Relaxed point defects in Ba2Ta2O7 (Cmcm)

Each is one defect in a periodic cell, named by the atoms that it adds and removes. Nearby atoms may have rearranged, and its site needn't be the most stable one. Unless it was free, the lattice is the bulk crystal's, which may come from another functional.

One O vacancy (Ba16O55Ta16, charge +2), loosely relaxed in HSE06:
87
Lattice="8.0839 0 5.882 -8.0839 0 5.882 2.021 -13.6827 0" pbc="T T T"
O 2.026 -13.617 0.028
O 0.025 -9.531 1.349
Ba -0.056 -12.291 1.466
Ba 2.036 -4.868 1.539
Ta -0.005 -1.523 1.495
O 2.026 -1.383 1.504
Ta 2.022 -9.562 1.579
O 2.025 -7.875 2.237
O -2.016 -8.064 2.782
O 2.021 -13.615 2.934
O -1.993 -10.93 2.953
O 2.016 -10.782 3
O 4.052 -2.764 2.954
O 0 -2.721 2.961
O -4.04 -0.01 2.955
O 4.049 -0.002 2.954
O 0.035 -5.568 3.072
O 4.022 -5.589 3.08
Ba 0.065 -7.969 4.283
Ba 3.98 -7.982 4.288
O -4.04 -12.294 4.424
O 0.014 -12.313 4.409
O 4.028 -12.299 4.402
Ta -2.013 -12.145 4.405
Ta 6.06 -12.144 4.409
Ba -3.992 -8.126 4.391
Ta -4.049 -4.451 4.411
Ba -2.051 -1.472 4.434
Ba 2.048 -1.443 4.435
Ta 2.021 -12.241 4.513
Ta -0.003 -4.38 4.47
Ta 4.054 -4.392 4.475
O -2.037 -4.186 4.502
O 6.083 -4.186 4.524
O 2.023 -4.118 4.451
Ba 6.06 -1.451 4.451
O -4.185 -5.719 5.742
O -6.059 -10.718 5.763
O 0.023 -5.67 5.757
O 4.02 -5.684 5.761
O 8.23 -5.711 5.76
O 2.024 -13.661 5.853
O -2.004 -10.951 5.883
O 2.022 -10.932 5.881
O 6.049 -10.936 5.88
O 4.041 -2.767 5.921
O 8.124 -2.767 5.941
O -0.003 -2.745 5.921
O -4.037 -0.028 5.893
O 4.036 -0.004 5.892
O -1.955 -8.068 5.96
O 2.019 -8.061 6.004
O 6 -8.057 5.963
O -4.075 -2.818 5.952
O -4.063 -9.539 7.239
Ta -1.979 -9.31 7.306
Ta 2.02 -9.303 7.348
Ta 6.021 -9.304 7.302
Ba -2.063 -5.655 7.301
Ba 6.102 -5.644 7.311
Ba -3.984 -12.294 7.352
Ba -0.012 -12.257 7.379
Ba 4.057 -12.257 7.376
O 0.004 -9.56 7.376
O 4.04 -9.557 7.378
Ba 2.021 -5.641 7.408
Ta 0.002 -1.588 7.415
Ta 4.035 -1.558 7.381
Ta -4.025 -1.549 7.372
O -2.007 -1.373 7.366
O 2.007 -1.379 7.384
O 6.065 -1.371 7.365
O -2.023 -8.066 8.662
O 2.018 -8.084 8.734
O 2.023 -10.957 8.808
O -2.039 -10.928 8.835
O -0.019 -2.794 8.833
O 4.051 -2.779 8.825
O -0.002 -0.001 8.856
O -0.061 -5.69 8.972
O 4.099 -5.694 8.96
O 2.019 -4.153 10.233
O 0.005 -12.291 10.312
Ta 2.023 -12.145 10.273
Ba -0.049 -8.126 10.278
Ta 0.006 -4.453 10.309
Ba 2.035 -1.453 10.323

One O vacancy (Ba16O55Ta16, charge +1, atomic moments summing to 0.8 μB), relaxed in HSE06:
87
Lattice="8.0839 0 5.882 -8.0839 0 5.882 2.021 -13.6827 0" pbc="T T T"
O 2.028 -13.616 0.062
O 0.004 -9.532 1.369
Ba -0.055 -12.288 1.474
Ba 2.03 -4.898 1.517
Ta -0.005 -1.522 1.501
O 2.016 -1.393 1.531
Ta 2.022 -9.568 1.57
O 2.024 -7.859 2.185
O -2.025 -8.054 2.773
O -2.025 -10.914 2.95
O 2.02 -13.624 2.964
O 2.02 -10.762 3
O 4.031 -2.762 2.977
O -0.001 -2.724 2.977
O -4.049 -0.012 2.971
O 4.06 -0.004 2.971
O 0.022 -5.574 3.056
O 4.026 -5.59 3.061
Ba 0.064 -7.984 4.268
Ba 3.981 -7.985 4.272
O -4.059 -12.301 4.439
O -0.039 -12.315 4.412
O 4.085 -12.303 4.408
Ta -1.993 -12.146 4.406
Ta 6.04 -12.145 4.411
Ba -3.998 -8.13 4.387
Ta -4.046 -4.444 4.395
O 2.019 -4.126 4.438
Ba -2.045 -1.46 4.443
Ba 2.042 -1.435 4.446
Ba 6.066 -1.442 4.449
Ta 2.021 -12.227 4.499
Ta -0.004 -4.387 4.457
Ta 4.055 -4.388 4.452
O -2.033 -4.187 4.517
O 6.078 -4.179 4.514
O -4.185 -5.724 5.722
O 0.027 -5.687 5.74
O 4.019 -5.687 5.741
O 8.223 -5.692 5.728
O -6.057 -10.696 5.772
O -2.01 -10.959 5.897
O 2.025 -10.947 5.905
O 6.057 -10.946 5.895
O -1.948 -8.082 5.945
O 5.995 -8.071 5.947
O 0.001 -2.777 5.935
O 4.044 -2.787 5.936
O -4.057 -0.047 5.927
O 0.005 -0.03 5.939
O 4.057 -0.029 5.93
O 2.021 -8.064 5.985
O -4.087 -2.832 5.968
O 8.127 -2.771 5.952
O -4.038 -9.537 7.258
Ta -1.987 -9.318 7.308
Ta 2.02 -9.305 7.335
Ta 6.031 -9.313 7.303
Ba -2.069 -5.664 7.272
Ba 6.108 -5.654 7.277
Ba -3.984 -12.292 7.36
Ba -0.004 -12.261 7.374
Ba 4.052 -12.261 7.372
O 0.013 -9.558 7.368
O 4.034 -9.554 7.372
Ba 2.026 -5.633 7.385
Ta 0.002 -1.557 7.377
Ta 4.033 -1.556 7.381
Ta -4.023 -1.545 7.373
O -2.025 -1.406 7.391
O 2.026 -1.41 7.411
O 6.075 -1.378 7.387
O -2.011 -8.054 8.655
O 2.02 -8.071 8.717
O -2.005 -10.914 8.831
O 2.024 -10.94 8.818
O 2.019 -13.671 8.877
O -0.063 -5.668 8.937
O 4.107 -5.682 8.938
O -0.018 -2.763 8.86
O 4.074 -2.776 8.855
O 2.024 -4.153 10.219
O 0.026 -12.3 10.331
Ta 2.024 -12.146 10.266
Ba -0.039 -8.107 10.275
Ta 0.004 -4.425 10.27
Ba 2.028 -1.444 10.319

N in place of one O atom (Ba32NO111Ta32, charge -1), relaxed in r2SCAN:
176
Lattice="8.0839 0 -11.7641 8.0839 0 11.7641 -2.021 -13.6827 5.882" pbc="T T T"
Ta 8.083 -1.534 -10.303
O 8.083 -2.771 -8.853
O 8.083 -0.009 -8.827
Ta 8.085 -4.418 -7.368
O 6.062 -4.158 -7.37
Ba 6.064 -1.441 -7.361
Ba 10.104 -1.44 -7.362
O 8.125 -5.651 -6.024
O 6.063 -10.918 -5.911
O 8.088 -2.77 -5.881
O 8.084 -0.01 -5.869
N 6.062 -7.917 -5.805
Ta 6.062 -9.162 -4.518
O 8.127 -9.51 -4.439
Ba 6.063 -5.619 -4.449
Ba 10.114 -5.534 -4.418
Ta 4.04 -1.538 -4.423
Ta 8.082 -1.541 -4.424
Ta 12.126 -1.541 -4.422
O 6.06 -1.377 -4.418
O 10.107 -1.378 -4.417
O 6.061 -7.977 -3.074
O 10.115 -7.976 -3.089
O 4.034 -2.768 -2.964
O 8.086 -2.769 -2.959
O 12.129 -2.776 -2.966
O 6.062 -10.935 -2.9
O 4.032 -5.671 -2.828
O 8.092 -5.672 -2.828
O 4.035 -12.311 -1.469
O 8.09 -12.311 -1.469
Ta 6.063 -12.128 -1.476
Ba 8.066 -8.151 -1.524
Ba 4.057 -8.149 -1.523
Ta 4.043 -4.427 -1.488
Ta 8.08 -4.427 -1.49
Ta 12.126 -4.425 -1.475
O 2.015 -4.159 -1.477
O 6.061 -4.158 -1.469
O 10.108 -4.159 -1.478
Ba 2.018 -1.442 -1.48
Ba 6.061 -1.444 -1.482
Ba 10.104 -1.444 -1.481
Ba 14.147 -1.44 -1.48
O 4.039 -5.682 -0.151
O 8.082 -5.682 -0.151
O 12.126 -5.682 -0.139
O 2.021 -10.895 -0.029
O 6.063 -10.905 -0.005
O 10.104 -10.9 -0.027
O 4.037 -2.769 0.005
O 8.086 -2.772 0.007
O 12.125 -2.769 0.005
O 2.028 -7.992 0.103
O 6.063 -7.992 0.112
O 10.095 -7.995 0.102
O 12.123 -9.508 1.447
Ta 2.023 -9.239 1.448
Ta 6.062 -9.247 1.448
Ta 10.101 -9.24 1.448
Ba 6.062 -5.548 1.443
Ba 4.041 -12.229 1.46
Ba 8.084 -12.231 1.46
O 4.044 -9.515 1.453
O 8.082 -9.516 1.454
Ba 14.146 -5.552 1.466
Ba 2.022 -5.545 1.452
Ba 10.098 -5.548 1.451
Ta 4.039 -1.532 1.456
Ta 8.082 -1.535 1.456
Ta 12.127 -1.529 1.458
O 2.021 -1.365 1.458
O 6.062 -1.364 1.454
O 10.104 -1.365 1.458
O 14.145 -1.364 1.457
O 2.037 -7.979 2.778
O 6.063 -7.992 2.789
O 10.09 -7.98 2.777
O 14.146 -7.98 2.776
O 2.019 -13.674 2.927
O 6.062 -13.677 2.934
O 10.105 -13.679 2.928
O 2.02 -10.893 2.941
O 6.062 -10.894 2.949
O 10.104 -10.895 2.94
O 4.047 -2.765 2.912
O 8.077 -2.766 2.913
O 12.125 -2.758 2.914
O 0.004 -5.671 3.056
O 4.046 -5.677 3.052
O 8.078 -5.676 3.053
O 12.119 -5.664 3.055
O 0 -12.299 4.396
O 4.041 -12.302 4.395
O 8.083 -12.302 4.395
O 12.124 -12.299 4.396
Ta 2.019 -12.124 4.398
Ta 6.062 -12.129 4.397
Ta 10.106 -12.124 4.399
Ba 0.002 -8.116 4.403
Ba 4.044 -8.132 4.393
Ba 8.082 -8.132 4.392
Ba 12.124 -8.112 4.403
Ta 4.041 -4.422 4.39
Ta 8.084 -4.421 4.391
Ta 12.123 -4.413 4.396
O 6.062 -4.152 4.392
O 2.03 -4.146 4.378
O 10.094 -4.143 4.379
Ba 6.062 -1.441 4.4
Ba 10.102 -1.438 4.4
O 4.043 -5.675 5.73
O 8.08 -5.674 5.731
O 12.085 -5.645 5.741
O 2.034 -10.891 5.845
O 10.091 -10.89 5.845
O 2.019 -13.671 5.869
O 6.062 -13.673 5.871
O 10.105 -13.67 5.869
O 6.063 -10.894 5.851
O 4.043 -2.777 5.887
O 8.082 -2.774 5.886
O 12.12 -2.759 5.878
O 2.043 -7.968 5.997
O 6.063 -7.98 5.996
O 10.081 -7.967 5.997
Ba -0.014 -12.199 7.349
Ba 4.039 -12.216 7.339
Ba 8.086 -12.216 7.339
Ba 12.14 -12.198 7.349
O 4.052 -9.513 7.337
O 8.073 -9.513 7.338
O 12.082 -9.51 7.324
Ta 2.008 -9.227 7.331
Ta 6.062 -9.235 7.336
Ta 10.116 -9.227 7.331
Ba 6.061 -5.535 7.334
Ba 10.092 -5.534 7.346
Ta 8.083 -1.54 7.343
O 6.063 -1.375 7.343
O 10.102 -1.373 7.343
O 6.062 -7.98 8.676
O 10.095 -7.975 8.675
O 2.02 -13.672 8.81
O 6.062 -13.672 8.809
O 10.105 -13.669 8.808
O 2.03 -10.891 8.834
O 6.062 -10.893 8.829
O 10.094 -10.89 8.833
O 8.082 -2.777 8.797
O 4.052 -5.676 8.948
O 8.071 -5.677 8.948
O 4.043 -12.303 10.285
O 8.081 -12.302 10.284
Ta 2.019 -12.128 10.28
Ta 6.062 -12.129 10.279
Ta 10.106 -12.126 10.281
Ba 4.039 -8.137 10.275
Ba 8.086 -8.138 10.275
Ta 8.082 -4.426 10.29
O 6.062 -4.153 10.295
O 8.081 -5.685 11.623
O 6.062 -10.899 11.733
O 8.083 0 11.748
O 2.027 -13.681 11.757
O 6.062 -13.679 11.752
O 10.097 -13.673 11.758
O 8.083 -2.776 11.772
O 6.062 -7.996 11.871
Ba 4.042 -12.226 13.222
Ba 8.083 -12.225 13.221
O 8.086 -9.508 13.212
Ta 6.062 -9.242 13.219
O 6.061 -13.681 14.685
O 6.062 -10.896 14.702
Ta 6.062 -12.125 16.165

Mo in place of one Ta atom (Ba16MoO56Ta15, charge +1), loosely relaxed in r2SCAN:
88
Lattice="8.0839 0 5.882 -8.0839 0 5.882 2.021 -13.6827 0" pbc="T T T"
Ba 0.012 -12.235 1.47
O 0.092 -9.517 1.465
Mo 2.02 -9.243 1.47
Ba 2.021 -4.77 1.471
Ta -0.014 -1.53 1.47
O 2.021 -1.412 1.47
O 2.022 -8.115 2.784
O -1.992 -8.028 2.805
O -1.995 -10.906 2.946
O 0.035 -2.805 2.903
O 4.006 -2.802 2.905
O -4.038 -0.001 2.94
O 0.004 -0.009 2.946
O 4.041 -0.009 2.944
O 2.021 -10.915 2.951
O 0.118 -5.664 3.071
O 3.923 -5.667 3.07
O -4.039 -12.304 4.397
O 0 -12.31 4.42
O 4.044 -12.303 4.42
Ta -2.019 -12.146 4.407
Ta 2.021 -12.134 4.411
Ta 6.065 -12.145 4.416
Ba -4.028 -8.101 4.394
Ba -0.012 -8.101 4.426
Ba 4.055 -8.102 4.424
Ta -4.043 -4.446 4.383
Ta 0.003 -4.446 4.448
Ta 4.041 -4.445 4.443
O -2.021 -4.202 4.414
O 6.063 -4.2 4.41
Ba -2.017 -1.464 4.413
Ba 6.067 -1.464 4.41
Ba 2.019 -1.443 4.428
O 2.022 -4.144 4.487
O -4.158 -5.668 5.755
O -0.028 -5.714 5.769
O 4.075 -5.71 5.767
O 8.204 -5.665 5.753
O -6.059 -10.913 5.868
O -2.042 -10.914 5.875
O 2.023 -10.903 5.873
O 6.088 -10.906 5.876
O -4.079 -2.803 5.917
O -0.011 -2.784 5.894
O 4.058 -2.781 5.895
O 8.117 -2.803 5.919
O -4.043 -0.009 5.875
O -0.001 -0.008 5.889
O 4.045 -0.001 5.88
O -6.057 -8.113 6.039
O -2.048 -8.031 6.019
O 2.022 -8.013 6.014
O 6.084 -8.026 6.017
O -0.014 -9.51 7.35
Ba 4.038 -12.251 7.352
Ba -4.052 -12.24 7.352
Ba 0.006 -12.248 7.351
O -4.128 -9.523 7.356
O 4.058 -9.51 7.354
Ta -2 -9.292 7.352
Ta 2.018 -9.268 7.352
Ta 6.036 -9.284 7.351
Ba -2.1 -5.595 7.354
Ba 6.144 -5.592 7.352
Ba 2.023 -5.547 7.353
Ta 4.042 -1.552 7.353
Ta -4.027 -1.529 7.352
Ta 0.003 -1.548 7.353
O -2.025 -1.384 7.352
O 2.026 -1.389 7.352
O 6.068 -1.376 7.352
O -2.042 -8.033 8.687
O 2.021 -8.015 8.691
O -2.041 -10.914 8.829
O 2.021 -10.904 8.829
O -0.011 -2.784 8.81
O 4.058 -2.781 8.81
O -0.001 -0.008 8.814
O -0.03 -5.713 8.938
O 4.072 -5.709 8.937
O 2.022 -4.144 10.219
O 0 -12.31 10.285
Ta 2.022 -12.133 10.293
Ba -0.012 -8.102 10.286
Ta 0.003 -4.445 10.259
Ba 2.019 -1.443 10.278
O 0.004 -0.008 11.756

Mo in place of one Ta atom (Ba16MoO56Ta15, charge -1, atomic moments summing to 1.8 μB), loosely relaxed in r2SCAN:
88
Lattice="8.0839 0 5.882 -8.0839 0 5.882 2.021 -13.6827 0" pbc="T T T"
Ba -0.001 -12.245 1.468
O 0.003 -9.515 1.461
Ta 2.024 -9.267 1.467
Ba 2.01 -5.532 1.469
Ta 0.016 -1.562 1.469
O 1.945 -1.422 1.468
O -2.019 -8.007 2.803
O 2.021 -8.005 2.804
O 2.007 -13.68 2.95
O 2.023 -10.907 2.948
O -0.044 -2.793 2.938
O -2.02 -13.676 2.959
O 6.064 -13.652 2.956
O -2.018 -10.904 2.954
O 4.043 -2.769 2.952
O -0.012 -5.693 3.072
O 4.04 -5.68 3.05
O -4.045 -12.295 4.41
O 0.004 -12.295 4.412
O 4.039 -12.294 4.411
Ta -2.02 -12.147 4.416
Ta 2.021 -12.146 4.41
Ta 6.064 -12.148 4.402
Ba -4.039 -8.107 4.407
Ba -0.001 -8.131 4.41
Ba 4.044 -8.105 4.405
Ta -4.041 -4.406 4.447
Ta 0 -4.43 4.411
Ta 4.042 -4.403 4.372
O -2.016 -4.182 4.432
O 2.015 -4.184 4.389
O 6.069 -4.184 4.387
Ba -2.032 -1.458 4.437
Ba 2.032 -1.459 4.381
Ba 6.053 -1.46 4.381
O 4.044 -5.661 5.726
O -4.039 -5.679 5.771
O 0.012 -5.692 5.751
O 8.073 -5.693 5.751
O -2.021 -13.657 5.88
O 2.038 -13.68 5.872
O 6.063 -13.678 5.873
O 10.09 -13.68 5.873
O -6.056 -10.906 5.871
O -2.019 -10.901 5.872
O 2.018 -10.907 5.87
O 6.065 -10.907 5.875
O -4.042 -2.772 5.876
O 0.045 -2.793 5.881
O 4.041 -2.785 5.892
O 8.039 -2.793 5.883
O -6.058 -8.002 6.014
O -2.022 -7.998 6.015
O 2.024 -8.003 6.014
O 6.057 -8.002 6.014
Ba -0.005 -12.261 7.349
O 0 -9.522 7.347
O 4.041 -9.52 7.35
Ta 2.022 -9.266 7.349
Ta 6.062 -9.268 7.346
Mo -4.042 -1.526 7.349
Ba -4.034 -12.261 7.35
Ba 4.045 -12.247 7.35
O -4.038 -9.523 7.354
Ta -2.02 -9.261 7.351
Ba -2.007 -5.527 7.354
Ba 2.034 -5.534 7.351
Ba 6.05 -5.538 7.353
Ta -0.015 -1.562 7.351
Ta 4.042 -1.555 7.35
O -1.945 -1.422 7.352
O 2.045 -1.364 7.353
O 6.039 -1.363 7.352
O -2.014 -8 8.687
O 2.024 -8.006 8.686
O 2.037 -13.681 8.832
O -2.018 -10.897 8.837
O 2.017 -10.908 8.83
O 0.046 -2.795 8.818
O 4.043 -2.784 8.813
O 0.013 -5.693 8.955
O 4.04 -5.666 8.978
O 0.005 -12.295 10.295
Ta 2.023 -12.147 10.292
Ba 0.002 -8.133 10.295
Ta 0.001 -4.43 10.294
O 2.016 -4.183 10.316
Ba 2.032 -1.459 10.319

Mo in place of one Ta atom (Ba16MoO56Ta15, charge -3, atomic moments summing to 1.9 μB), loosely relaxed in r2SCAN:
88
Lattice="8.0839 0 5.882 -8.0839 0 5.882 2.021 -13.6827 0" pbc="T T T"
Ba -0.004 -12.245 1.468
O 0.018 -9.499 1.471
Ta 2.027 -9.285 1.465
Ba 2.023 -5.528 1.471
Ta 0.025 -1.549 1.47
O 1.949 -1.431 1.462
O -2.014 -8.024 2.803
O 2.03 -8.014 2.805
O -2.02 -13.676 2.94
O 2.015 -13.68 2.945
O -2.018 -10.902 2.921
O 2.034 -10.91 2.936
O -0.042 -2.79 2.944
O 6.064 -13.636 3.006
O 4.042 -2.823 3.016
O -0.005 -5.695 3.068
O 4.041 -5.708 3.056
Ta 4.043 -4.378 4.343
O -4.043 -12.275 4.395
O 0.004 -12.276 4.396
O 4.034 -12.264 4.433
Ta -2.019 -12.16 4.42
Ta 2.028 -12.155 4.409
Ta 6.064 -12.165 4.402
Ba -4.036 -8.072 4.393
Ba -0.002 -8.135 4.402
Ba 4.046 -8.074 4.418
Ta 0 -4.424 4.411
O -2.004 -4.199 4.42
O 2.006 -4.194 4.392
O 6.076 -4.196 4.391
Ba -2.046 -1.461 4.441
Ba 2.046 -1.459 4.377
Ba 6.037 -1.459 4.378
Ta -4.041 -4.376 4.481
O 4.041 -5.655 5.725
O -2.021 -13.633 5.812
O -4.038 -5.705 5.767
O 0.01 -5.692 5.754
O 8.076 -5.693 5.758
O -4.04 -2.825 5.796
O 2.028 -13.68 5.875
O 6.063 -13.676 5.88
O -6.042 -10.911 5.892
O -2.017 -10.885 5.874
O 1.999 -10.91 5.891
O 6.066 -10.903 5.918
O 0.043 -2.792 5.871
O 4.038 -2.798 5.898
O 8.041 -2.79 5.87
O -6.054 -8.013 6.01
O -2.018 -7.995 6.016
O 2.012 -8.011 6.012
O 6.064 -8.021 6.013
Ta 2.02 -9.283 7.347
Ta 6.064 -9.307 7.344
Ta 4.042 -1.551 7.35
O -1.949 -1.432 7.348
O 2.049 -1.367 7.35
O 6.034 -1.368 7.348
Ba -4.024 -12.26 7.352
Ba -0.013 -12.26 7.352
Ba 4.048 -12.244 7.35
O -4.03 -9.517 7.355
O -0.008 -9.517 7.354
O 4.029 -9.497 7.357
Ta -2.021 -9.269 7.353
Ba 6.031 -5.56 7.359
Ba -2.017 -5.514 7.356
Ba 2.049 -5.521 7.355
Ta -0.025 -1.55 7.352
Mo -4.042 -1.473 7.352
O -2.014 -7.993 8.688
O 2.011 -8.013 8.688
O 2.029 -13.681 8.828
O -2.016 -10.886 8.832
O 2.008 -10.911 8.818
O 0.042 -2.792 8.826
O 4.041 -2.8 8.8
O 0.007 -5.691 8.954
O 4.036 -5.657 8.979
O 0.011 -12.265 10.315
Ta 2.018 -12.155 10.292
Ba -0.001 -8.132 10.297
Ta 0.001 -4.422 10.299
O 2.004 -4.199 10.309
Ba 2.046 -1.461 10.324
O 2.015 -13.68 11.758

Mo in place of one Ta atom (Ba16MoO56Ta15, atomic moments summing to 0.9 μB), loosely relaxed in r2SCAN:
88
Lattice="8.0839 0 5.882 -8.0839 0 5.882 2.021 -13.6827 0" pbc="T T T"
Ba -0.001 -12.209 1.463
O -0.039 -9.474 1.461
Mo 2.02 -9.324 1.469
Ba 2.02 -4.765 1.467
Ta -0.014 -1.524 1.466
O 2.022 -1.417 1.464
O -2.03 -7.989 2.818
O 2.019 -10.987 2.911
O -2.026 -10.905 2.948
O 2.021 -8.261 2.866
O 0.035 -2.814 2.894
O 4.01 -2.797 2.899
O 0.004 -0.043 2.944
O 0.123 -5.662 3.067
O 3.922 -5.655 3.065
O -4.036 -12.319 4.405
O -0.003 -12.327 4.404
O 4.049 -12.317 4.401
Ta -2.018 -12.13 4.402
Ta 2.022 -12.144 4.406
Ta 6.065 -12.131 4.41
Ba -4.036 -8.109 4.424
Ba -0.006 -8.11 4.408
Ba 4.052 -8.106 4.399
Ta -4.043 -4.436 4.384
Ta 0.006 -4.438 4.437
Ta 4.042 -4.434 4.437
O -2.019 -4.196 4.404
O 6.065 -4.192 4.399
Ba -2.019 -1.461 4.403
Ba 6.064 -1.461 4.408
Ba 2.023 -1.438 4.419
O 2.023 -4.131 4.475
O 2.024 -10.9 5.843
O -0.024 -5.692 5.769
O 4.075 -5.688 5.766
O 8.201 -5.655 5.759
O -4.153 -5.65 5.762
O -6.062 -10.972 5.889
O -2.009 -10.907 5.859
O 6.058 -10.899 5.856
O -4.073 -2.793 5.908
O -0.011 -2.773 5.883
O 4.057 -2.77 5.885
O 8.116 -2.807 5.913
O -4.04 -0.01 5.88
O 0.001 -0.006 5.885
O 4.044 -0.001 5.882
O -6.057 -8.235 5.973
O -2.011 -7.986 6.013
O 2.026 -7.979 6.012
O 6.048 -7.978 6.014
Ba -4.042 -12.212 7.346
Ba 0.007 -12.214 7.345
Ba 4.042 -12.215 7.346
O 0.017 -9.517 7.342
O 4.033 -9.517 7.35
Ta 2.022 -9.236 7.35
Ta -4.025 -1.515 7.347
Ta 0.004 -1.543 7.348
Ta 4.04 -1.538 7.348
O -2.021 -1.383 7.347
O 2.024 -1.388 7.345
O 6.067 -1.378 7.348
O -3.998 -9.481 7.354
Ta -2.031 -9.245 7.353
Ta 6.073 -9.238 7.352
Ba -2.091 -5.604 7.358
Ba 2.024 -5.57 7.352
Ba 6.14 -5.595 7.357
O -1.998 -7.995 8.699
O 2.022 -7.99 8.696
O -2.006 -10.913 8.828
O 2.022 -10.908 8.841
O -0.008 -2.778 8.806
O 4.055 -2.776 8.804
O -4.04 -0.013 8.813
O 0.001 -0.012 8.805
O 4.043 -0.006 8.81
O -0.021 -5.699 8.94
O 4.066 -5.696 8.94
O 2.023 -4.132 10.229
O -0.001 -12.326 10.29
Ta 2.022 -12.142 10.288
Ba -0.002 -8.11 10.314
Ta 0.005 -4.439 10.266
Ba 2.024 -1.439 10.276
O 0.004 -0.036 11.75

Mo in place of one Ta atom (Ba16MoO56Ta15, charge -2, atomic moments summing to 2.7 μB), loosely relaxed in r2SCAN:
88
Lattice="8.0839 0 5.882 -8.0839 0 5.882 2.021 -13.6827 0" pbc="T T T"
Ba -0.004 -12.247 1.469
O 0.01 -9.516 1.467
Ta 2.026 -9.268 1.467
Ba 2.022 -5.505 1.469
Ta 0.019 -1.561 1.47
O 1.944 -1.408 1.469
O -2.015 -8.011 2.802
O 2.023 -8.006 2.804
O -2.018 -10.903 2.934
O 2.033 -10.909 2.945
O -0.041 -2.795 2.939
O 2.008 -13.678 2.951
O 6.064 -13.637 3.021
O 4.043 -2.828 3.007
O -0.006 -5.701 3.067
O 4.04 -5.712 3.056
Ta 4.043 -4.386 4.341
O -4.049 -12.285 4.4
O 0.008 -12.286 4.4
O 4.035 -12.286 4.42
Ta -2.02 -12.159 4.419
Ta 2.022 -12.151 4.409
Ta 6.064 -12.159 4.402
Ba -4.037 -8.067 4.4
Ba -0.002 -8.129 4.408
Ba 4.047 -8.067 4.415
Ta 0.001 -4.438 4.411
O -2.004 -4.196 4.425
O 2.005 -4.195 4.397
O 6.08 -4.196 4.394
Ba 2.047 -1.473 4.371
Ba 6.037 -1.473 4.371
Ta -4.041 -4.386 4.482
Ba -2.047 -1.473 4.45
O 4.044 -5.654 5.725
O -2.021 -13.638 5.801
O -4.039 -5.712 5.765
O 0.009 -5.7 5.754
O 8.077 -5.702 5.755
O -4.041 -2.829 5.816
O 2.036 -13.678 5.87
O 6.063 -13.672 5.884
O -6.051 -10.909 5.874
O -2.018 -10.886 5.867
O 2.009 -10.908 5.873
O 6.066 -10.903 5.888
O 0.041 -2.796 5.885
O 4.041 -2.795 5.905
O 8.042 -2.796 5.886
O -6.06 -8.005 6.013
O -2.019 -7.993 6.017
O 2.018 -8.004 6.014
O 6.063 -8.011 6.017
O -0.002 -9.523 7.348
Ta 2.02 -9.267 7.35
Ba -4.024 -12.265 7.351
Ba -0.016 -12.266 7.351
Ba 4.047 -12.247 7.351
O -4.037 -9.522 7.352
O 4.034 -9.516 7.352
Ta -2.022 -9.262 7.35
Ta 6.063 -9.283 7.35
Ba -2.02 -5.503 7.353
Ba 2.051 -5.506 7.35
Ba 6.033 -5.53 7.353
Ta -0.018 -1.561 7.352
Ta 4.042 -1.554 7.351
Mo -4.042 -1.484 7.352
O -1.943 -1.408 7.353
O 2.043 -1.36 7.352
O 6.042 -1.36 7.352
O -2.014 -7.994 8.684
O 2.017 -8.006 8.686
O 2.036 -13.679 8.833
O 6.064 -13.671 8.82
O -2.018 -10.886 8.837
O 2.007 -10.909 8.828
O 0.044 -2.796 8.819
O 4.042 -2.796 8.799
O 0.009 -5.698 8.95
O 4.038 -5.653 8.979
O 0.008 -12.286 10.304
Ta 2.022 -12.152 10.292
Ba -0.002 -8.128 10.295
Ta 0.001 -4.438 10.295
O 2.005 -4.195 10.311
Ba 2.048 -1.473 10.333
O 2.008 -13.678 11.753

Rb in place of one Ba atom (Ba15O56RbTa16, charge -1), loosely relaxed in r2SCAN:
88
Lattice="8.0839 0 5.882 -8.0839 0 5.882 2.021 -13.6827 0" pbc="T T T"
Ba 0.005 -12.233 1.466
O -0.01 -9.528 1.462
Ta 2.021 -9.25 1.465
Rb 2.019 -5.265 1.47
Ta -0.002 -1.561 1.469
O 2.023 -1.373 1.466
O 2.02 -8.056 2.833
O -2.019 -8.005 2.805
O 2.02 -10.939 2.941
O 0.001 -2.787 2.923
O 4.04 -2.781 2.924
O 0.003 -0.016 2.941
O -2.023 -10.912 2.951
O -0.021 -5.719 3.121
O 4.061 -5.716 3.118
O -4.041 -12.314 4.405
O 0.001 -12.315 4.408
O 4.044 -12.317 4.406
Ta -2.021 -12.144 4.406
Ta 2.022 -12.143 4.406
Ta 6.063 -12.143 4.409
Ba -4.042 -8.094 4.411
Ba 0.001 -8.098 4.406
Ba 4.041 -8.094 4.399
Ta -4.045 -4.447 4.407
Ta 0.005 -4.447 4.415
Ta 4.04 -4.446 4.414
O -2.021 -4.151 4.413
O 6.062 -4.148 4.408
Ba -2.022 -1.462 4.408
Ba 2.019 -1.467 4.409
Ba 6.063 -1.461 4.409
O 2.021 -4.163 4.471
O -4.022 -5.717 5.702
O 8.063 -5.717 5.7
O -0.015 -5.675 5.783
O 4.062 -5.674 5.781
O 2.021 -13.678 5.879
O 6.065 -13.676 5.876
O -6.061 -10.936 5.871
O -2.016 -10.915 5.864
O 2.024 -10.904 5.857
O 6.058 -10.91 5.86
O -4.045 -2.779 5.889
O -0.007 -2.764 5.897
O 4.049 -2.762 5.896
O 8.086 -2.783 5.891
O -4.044 -0.004 5.874
O -6.06 -8.053 5.982
O -2.021 -8.006 6.014
O 2.023 -7.991 6.015
O 6.056 -8.002 6.014
Ba -4.045 -12.238 7.35
Ba 0 -12.232 7.349
Ba 4.038 -12.228 7.349
O 0.006 -9.525 7.343
Ta -2.024 -9.261 7.348
Ta 6.064 -9.256 7.35
Ta 2.02 -9.249 7.349
Ta -4.049 -1.558 7.349
Ta -0.007 -1.543 7.349
Ta 4.039 -1.545 7.35
O -2.025 -1.369 7.348
O 2.023 -1.367 7.349
O 6.07 -1.369 7.348
O -4.03 -9.531 7.351
O 4.039 -9.524 7.353
Ba -2.071 -5.551 7.352
Ba 2.024 -5.523 7.352
Ba 6.115 -5.545 7.351
O -2.013 -8.01 8.686
O 2.019 -7.992 8.684
O 2.02 -13.677 8.816
O 6.066 -13.677 8.819
O -2.016 -10.917 8.83
O 2.021 -10.905 8.837
O -0.007 -2.763 8.802
O 4.051 -2.764 8.801
O -4.043 -0.007 8.818
O -0.018 -5.673 8.92
O 4.06 -5.673 8.92
O 2.02 -4.162 10.23
O -0.001 -12.314 10.29
Ta 2.021 -12.144 10.29
Ba 0.001 -8.095 10.3
Ta 0.004 -4.445 10.288
Ba 2.018 -1.465 10.29
O 0.004 -0.013 11.752
